Relaxed structures: MoPt4

In MoPt4, one Pt atom in 24 was replaced by Ni or Zn. All runs used one cell of 30 atoms, in which the atoms and the lattice relaxed.

MoPt4 (C2/m), relaxed in r2SCAN:
{"group": "C2/m", "cell": {"a": 8.821, "b": 3.902, "c": 6.237, "beta": 134.97}, "sites": [["Mo", "2a", 0, 0, 0], ["Pt", "4i", 0.1026, 0.5, 0.8077], ["Pt", "4i", 0.2051, 0, 0.6025]]}

MoPt4 (C2/m), relaxed in PBEsol:
{"group": "C2/m", "cell": {"a": 8.77, "b": 3.884, "c": 6.2, "beta": 134.96}, "sites": [["Mo", "2a", 0, 0, 0], ["Pt", "4i", 0.1025, 0.5, 0.8072], ["Pt", "4i", 0.2047, 0, 0.6022]]}

MoPt4 (C2/m), relaxed in r2SCAN+rVV10:
{"group": "C2/m", "cell": {"a": 8.79, "b": 3.89, "c": 6.214, "beta": 134.97}, "sites": [["Mo", "2a", 0, 0, 0], ["Pt", "4i", 0.1025, 0.5, 0.8073], ["Pt", "4i", 0.2048, 0, 0.6023]]}

MoPt4 (C2/m), relaxed in HSE06:
{"group": "C2/m", "cell": {"a": 8.791, "b": 3.881, "c": 6.215, "beta": 134.98}, "sites": [["Mo", "2a", 0, 0, 0], ["Pt", "4i", 0.1024, 0.5, 0.8081], ["Pt", "4i", 0.2057, 0, 0.6034]]}

MoPt4 (C2/m), relaxed in HSE12s:
{"group": "C2/m", "cell": {"a": 8.768, "b": 3.875, "c": 6.199, "beta": 134.97}, "sites": [["Mo", "2a", 0, 0, 0], ["Pt", "4i", 0.1023, 0.5, 0.8081], ["Pt", "4i", 0.2059, 0, 0.6036]]}

Ni substituting for Pt in MoPt4 (C2/m), 1 in 24, relaxed in r2SCAN:
30
Lattice="-3.1054 -3.1114 5.8367 3.1054 3.1114 5.8367 -6.2176 6.2295 0" pbc="T T T"
Mo -3.108 3.112 1.945
Pt -4.372 5.61 1.907
Pt -1.83 0.641 1.956
Pt -2.432 -1.289 3.924
Pt -3.746 1.284 3.899
Pt -1.275 2.477 3.898
Pt -4.976 3.767 3.905
Pt -2.488 4.954 3.888
Mo -6.219 6.222 3.892
Pt -3.744 7.503 3.888
Pt -4.38 -0.635 5.837
Pt -1.793 0.586 5.837
Pt 0.654 1.845 5.837
Pt -5.576 1.863 5.837
Mo -9.309 3.122 5.837
Mo -3.121 3.124 5.837
Ni -6.853 4.389 5.837
Pt -0.645 4.389 5.837
Pt -4.451 5.569 5.837
Pt -1.843 6.863 5.837
Pt -2.432 -1.289 7.749
Pt -3.746 1.284 7.775
Pt -1.275 2.477 7.775
Pt -4.976 3.767 7.768
Pt -2.488 4.954 7.786
Mo -6.219 6.222 7.781
Pt -3.744 7.503 7.785
Pt -1.83 0.641 9.717
Mo -3.108 3.112 9.729
Pt -4.372 5.61 9.766

Ni substituting for Pt in MoPt4 (C2/m), 1 in 24, relaxed in PBEsol:
30
Lattice="-3.0879 -3.0936 5.8083 3.0879 3.0936 5.8083 -6.1827 6.194 0" pbc="T T T"
Pt -1.822 0.637 1.945
Mo -3.092 3.096 1.936
Pt -4.346 5.579 1.903
Pt -2.421 -1.278 3.901
Pt -3.725 1.273 3.878
Pt -1.265 2.462 3.878
Pt -4.947 3.743 3.886
Pt -2.473 4.928 3.87
Mo -6.184 6.186 3.875
Pt -3.723 7.458 3.871
Pt -4.352 -0.631 5.808
Pt -1.791 0.587 5.808
Pt 0.647 1.835 5.808
Pt -5.546 1.854 5.808
Mo -9.255 3.107 5.808
Mo -3.101 3.102 5.808
Ni -6.815 4.362 5.808
Pt -0.639 4.363 5.808
Pt -4.418 5.538 5.808
Pt -1.835 6.825 5.808
Pt -2.421 -1.278 7.716
Pt -3.725 1.273 7.738
Pt -1.265 2.462 7.739
Pt -4.947 3.743 7.731
Pt -2.473 4.928 7.747
Mo -6.184 6.186 7.742
Pt -3.723 7.458 7.746
Pt -1.822 0.637 9.672
Mo -3.092 3.096 9.68
Pt -4.346 5.579 9.714

Ni substituting for Pt in MoPt4 (C2/m), 1 in 24, relaxed in r2SCAN+rVV10:
30
Lattice="-3.0946 -3.1005 5.8178 3.0946 3.1005 5.8178 -6.1958 6.2076 0" pbc="T T T"
Pt -1.826 0.638 1.949
Mo -3.098 3.101 1.939
Pt -4.355 5.591 1.902
Pt -2.425 -1.282 3.91
Pt -3.732 1.277 3.886
Pt -1.268 2.468 3.885
Pt -4.959 3.753 3.893
Pt -2.48 4.938 3.875
Mo -6.197 6.199 3.88
Pt -3.731 7.475 3.877
Pt -4.363 -0.632 5.818
Pt -1.79 0.585 5.818
Pt 0.65 1.841 5.818
Pt -5.558 1.859 5.818
Mo -9.275 3.113 5.818
Mo -3.109 3.111 5.818
Ni -6.828 4.371 5.818
Pt -0.641 4.372 5.818
Pt -4.432 5.55 5.818
Pt -1.838 6.838 5.818
Pt -2.425 -1.282 7.725
Pt -3.732 1.277 7.749
Pt -4.959 3.753 7.743
Pt -1.268 2.468 7.751
Pt -2.48 4.938 7.761
Mo -6.197 6.199 7.755
Pt -3.731 7.475 7.759
Pt -1.826 0.638 9.686
Mo -3.098 3.101 9.697
Pt -4.355 5.591 9.733

Ni substituting for Pt in MoPt4 (C2/m), 1 in 24, relaxed in HSE06:
30
Lattice="-3.0947 -3.0945 5.8068 3.0947 3.0945 5.8068 -6.2057 6.2053 0" pbc="T T T"
Pt -1.823 0.638 1.946
Mo -3.101 3.099 1.934
Pt -4.369 5.59 1.897
Pt -2.43 -1.281 3.898
Pt -3.736 1.284 3.88
Pt -1.278 2.468 3.881
Pt -4.959 3.751 3.882
Pt -2.486 4.931 3.867
Mo -6.21 6.193 3.874
Pt -3.739 7.474 3.868
Pt -4.37 -0.629 5.807
Pt -1.784 0.581 5.807
Pt 0.65 1.832 5.807
Pt -5.559 1.854 5.807
Mo -9.281 3.117 5.807
Mo -3.121 3.114 5.807
Ni -6.832 4.378 5.807
Pt -0.645 4.372 5.807
Pt -4.448 5.548 5.807
Pt -1.839 6.832 5.807
Pt -2.43 -1.281 7.716
Pt -3.736 1.284 7.734
Pt -1.278 2.468 7.733
Pt -4.959 3.751 7.732
Pt -2.486 4.931 7.746
Mo -6.21 6.193 7.74
Pt -3.739 7.474 7.745
Pt -1.823 0.638 9.668
Mo -3.101 3.099 9.68
Pt -4.369 5.59 9.717

Ni substituting for Pt in MoPt4 (C2/m), 1 in 24, relaxed in HSE12s:
30
Lattice="-3.0869 -3.0844 5.7988 3.0869 3.0844 5.7988 -6.1937 6.1887 0" pbc="T T T"
Pt -1.818 0.637 1.942
Mo -3.094 3.091 1.93
Pt -4.36 5.577 1.893
Pt -2.427 -1.276 3.887
Pt -3.728 1.281 3.874
Pt -1.278 2.461 3.878
Pt -4.947 3.741 3.873
Pt -2.484 4.916 3.863
Mo -6.198 6.177 3.866
Pt -3.731 7.455 3.865
Pt -4.358 -0.624 5.799
Pt -1.776 0.572 5.799
Pt 0.646 1.824 5.799
Pt -5.547 1.851 5.799
Mo -9.26 3.113 5.799
Mo -3.117 3.106 5.799
Ni -6.816 4.362 5.799
Pt -0.643 4.361 5.799
Pt -4.446 5.53 5.799
Pt -1.835 6.813 5.799
Pt -2.427 -1.276 7.71
Pt -3.728 1.281 7.724
Pt -1.278 2.461 7.72
Pt -4.947 3.741 7.725
Pt -2.484 4.916 7.734
Mo -6.198 6.177 7.732
Pt -3.731 7.455 7.732
Pt -1.818 0.637 9.656
Mo -3.094 3.091 9.667
Pt -4.36 5.577 9.705

Zn substituting for Pt in MoPt4 (C2/m), 1 in 24, relaxed in r2SCAN:
30
Lattice="-3.1141 -3.127 5.8503 3.1141 3.127 5.8503 -6.2129 6.2388 0" pbc="T T T"
Mo -3.1 3.114 1.943
Pt -4.373 5.609 1.903
Pt -1.838 0.645 1.97
Mo 0.027 0.059 3.834
Pt -2.429 -1.291 3.945
Pt -3.741 1.286 3.912
Pt -1.28 2.492 3.907
Pt -4.963 3.771 3.91
Pt -2.488 4.973 3.891
Pt -3.739 7.525 3.889
Pt -4.383 -0.66 5.85
Pt -1.777 0.586 5.85
Pt -5.555 1.83 5.85
Pt 0.656 1.852 5.85
Mo -3.125 3.145 5.85
Mo 3.043 3.074 5.85
Zn -6.833 4.294 5.85
Pt -0.644 4.403 5.85
Pt -4.465 5.578 5.85
Pt -1.828 6.88 5.85
Pt -2.429 -1.291 7.755
Pt -3.741 1.286 7.788
Pt -1.28 2.492 7.793
Pt -4.963 3.771 7.791
Pt -2.488 4.973 7.809
Pt -3.739 7.525 7.812
Mo 0.027 0.059 7.866
Pt -1.838 0.645 9.73
Mo -3.1 3.114 9.758
Pt -4.373 5.609 9.798

Zn substituting for Pt in MoPt4 (C2/m), 1 in 24, relaxed in PBEsol:
30
Lattice="-3.0962 -3.107 5.8219 3.0962 3.107 5.8219 -6.1809 6.2026 0" pbc="T T T"
Mo -3.086 3.098 1.935
Pt -4.349 5.576 1.898
Pt -1.831 0.64 1.958
Mo 0.024 0.052 3.822
Pt -2.42 -1.278 3.919
Pt -3.722 1.276 3.891
Pt -1.271 2.476 3.887
Pt -4.937 3.748 3.891
Pt -2.473 4.945 3.874
Pt -3.721 7.477 3.872
Pt -4.356 -0.653 5.822
Pt -1.78 0.589 5.822
Pt -5.528 1.824 5.822
Pt 0.649 1.841 5.822
Mo -3.103 3.121 5.822
Mo 3.033 3.062 5.822
Zn -6.798 4.279 5.822
Pt -0.639 4.375 5.822
Pt -4.429 5.547 5.822
Pt -1.823 6.84 5.822
Pt -2.42 -1.278 7.724
Mo 0.024 0.052 7.822
Pt -3.722 1.276 7.753
Pt -1.271 2.476 7.757
Pt -4.937 3.748 7.753
Pt -2.473 4.945 7.77
Pt -3.721 7.477 7.772
Pt -1.831 0.64 9.686
Mo -3.086 3.098 9.709
Pt -4.349 5.576 9.746

Zn substituting for Pt in MoPt4 (C2/m), 1 in 24, relaxed in r2SCAN+rVV10:
30
Lattice="-3.1028 -3.1153 5.832 3.1028 3.1153 5.832 -6.1913 6.2162 0" pbc="T T T"
Mo -3.09 3.103 1.937
Pt -4.356 5.59 1.897
Pt -1.834 0.641 1.964
Mo 0.025 0.056 3.825
Pt -2.422 -1.284 3.932
Pt -3.727 1.28 3.9
Pt -1.273 2.483 3.894
Pt -4.948 3.757 3.898
Pt -2.479 4.957 3.879
Pt -3.726 7.495 3.878
Pt -4.366 -0.656 5.832
Pt -1.775 0.585 5.832
Pt -5.537 1.826 5.832
Pt 0.653 1.848 5.832
Mo -3.112 3.132 5.832
Mo 3.035 3.065 5.832
Zn -6.808 4.282 5.832
Pt -0.641 4.385 5.832
Pt -4.445 5.559 5.832
Pt -1.825 6.854 5.832
Pt -2.422 -1.284 7.732
Mo 0.025 0.056 7.839
Pt -3.727 1.28 7.764
Pt -1.273 2.483 7.77
Pt -4.948 3.757 7.766
Pt -2.479 4.957 7.785
Pt -3.726 7.495 7.787
Pt -1.834 0.641 9.701
Mo -3.09 3.103 9.727
Pt -4.356 5.59 9.767

Zn substituting for Pt in MoPt4 (C2/m), 1 in 24, relaxed in HSE06:
30
Lattice="-3.1035 -3.1168 5.8245 3.1035 3.1168 5.8245 -6.189 6.2155 0" pbc="T T T"
Mo -3.085 3.1 1.932
Pt -4.362 5.589 1.895
Pt -1.827 0.64 1.963
Mo 0.03 0.067 3.809
Pt -2.426 -1.289 3.926
Pt -3.724 1.286 3.898
Pt -1.277 2.484 3.888
Pt -4.939 3.756 3.894
Pt -2.478 4.953 3.872
Pt -3.724 7.501 3.87
Pt -4.372 -0.659 5.825
Pt -1.764 0.582 5.825
Pt -5.535 1.816 5.825
Pt 0.655 1.845 5.825
Mo 3.024 3.049 5.825
Mo -3.119 3.139 5.825
Zn -6.806 4.276 5.825
Pt -0.64 4.389 5.825
Pt -4.446 5.561 5.825
Pt -1.816 6.853 5.825
Pt -2.426 -1.289 7.723
Mo 0.03 0.067 7.84
Pt -3.724 1.286 7.751
Pt -1.277 2.484 7.761
Pt -4.939 3.756 7.755
Pt -2.478 4.953 7.777
Pt -3.724 7.501 7.779
Pt -1.827 0.64 9.686
Mo -3.085 3.1 9.717
Pt -4.362 5.589 9.754

Zn substituting for Pt in MoPt4 (C2/m), 1 in 24, relaxed in HSE12s:
30
Lattice="-3.096 -3.1102 5.8149 3.096 3.1102 5.8149 -6.173 6.2014 0" pbc="T T T"
Mo -3.076 3.093 1.928
Pt -4.352 5.576 1.893
Pt -1.822 0.639 1.96
Mo 0.03 0.069 3.802
Pt -2.419 -1.287 3.921
Pt -3.714 1.284 3.891
Pt -1.274 2.48 3.882
Pt -4.928 3.747 3.888
Pt -2.473 4.94 3.866
Pt -3.714 7.485 3.864
Pt -4.361 -0.658 5.815
Pt -1.756 0.58 5.815
Pt -5.522 1.81 5.815
Pt 0.653 1.842 5.815
Mo 3.013 3.041 5.815
Mo -3.113 3.134 5.815
Zn -6.787 4.264 5.815
Pt -0.637 4.381 5.815
Pt -4.436 5.549 5.815
Pt -1.811 6.837 5.815
Pt -2.419 -1.287 7.708
Pt -3.714 1.284 7.739
Pt -1.274 2.48 7.747
Pt -4.928 3.747 7.742
Mo 0.03 0.069 7.828
Pt -2.473 4.94 7.764
Pt -3.714 7.485 7.766
Pt -1.822 0.639 9.67
Mo -3.076 3.093 9.702
Pt -4.352 5.576 9.737
